Relaxed crystal structures

Be2(BO3)F (R-3c), relaxed in PBE:
{"group": "R-3c", "cell": {"a": 4.471, "c": 25.273}, "sites": [["Be", "12c", 0, 0, 0.0629], ["B", "6a", 0, 0, 0.25], ["O", "18e", 0.3085, 0, 0.25], ["F", "6b", 0, 0, 0]]}

BeB2O4 (P21), relaxed in PBE:
{"group": "P2_1", "cell": {"a": 4.422, "b": 4.23, "c": 5.438, "beta": 88.53}, "sites": [["Be", "2a", 0.1675, 0.028, 0.4985], ["B", "2a", 0.1703, 0.007, -0.0003], ["B", "2a", 0.3215, 0.5191, 0.2429], ["O", "2a", 0.1415, 0.3665, 0.0337], ["O", "2a", 0.2788, 0.868, 0.2258], ["O", "2a", 0.6462, 0.4442, 0.2256], ["O", "2a", 0.1786, 0.4044, 0.4632]]}

SrB2O3F2 (P21), relaxed in PBE:
{"group": "P2_1", "cell": {"a": 4.417, "b": 4.242, "c": 8.818, "beta": 88.69}, "sites": [["Sr", "2a", 0.7642, 0.89, 0.3476], ["B", "2a", 0.175, 0.9028, 0.0018], ["B", "2a", 0.3261, 0.4301, 0.1472], ["O", "2a", 0.1349, 0.2617, 0.0313], ["O", "2a", 0.2657, 0.7638, 0.1416], ["O", "2a", 0.6412, 0.3498, 0.1334], ["F", "2a", 0.2238, 0.3268, 0.2968], ["F", "2a", 0.2585, 0.8748, 0.5027]]}
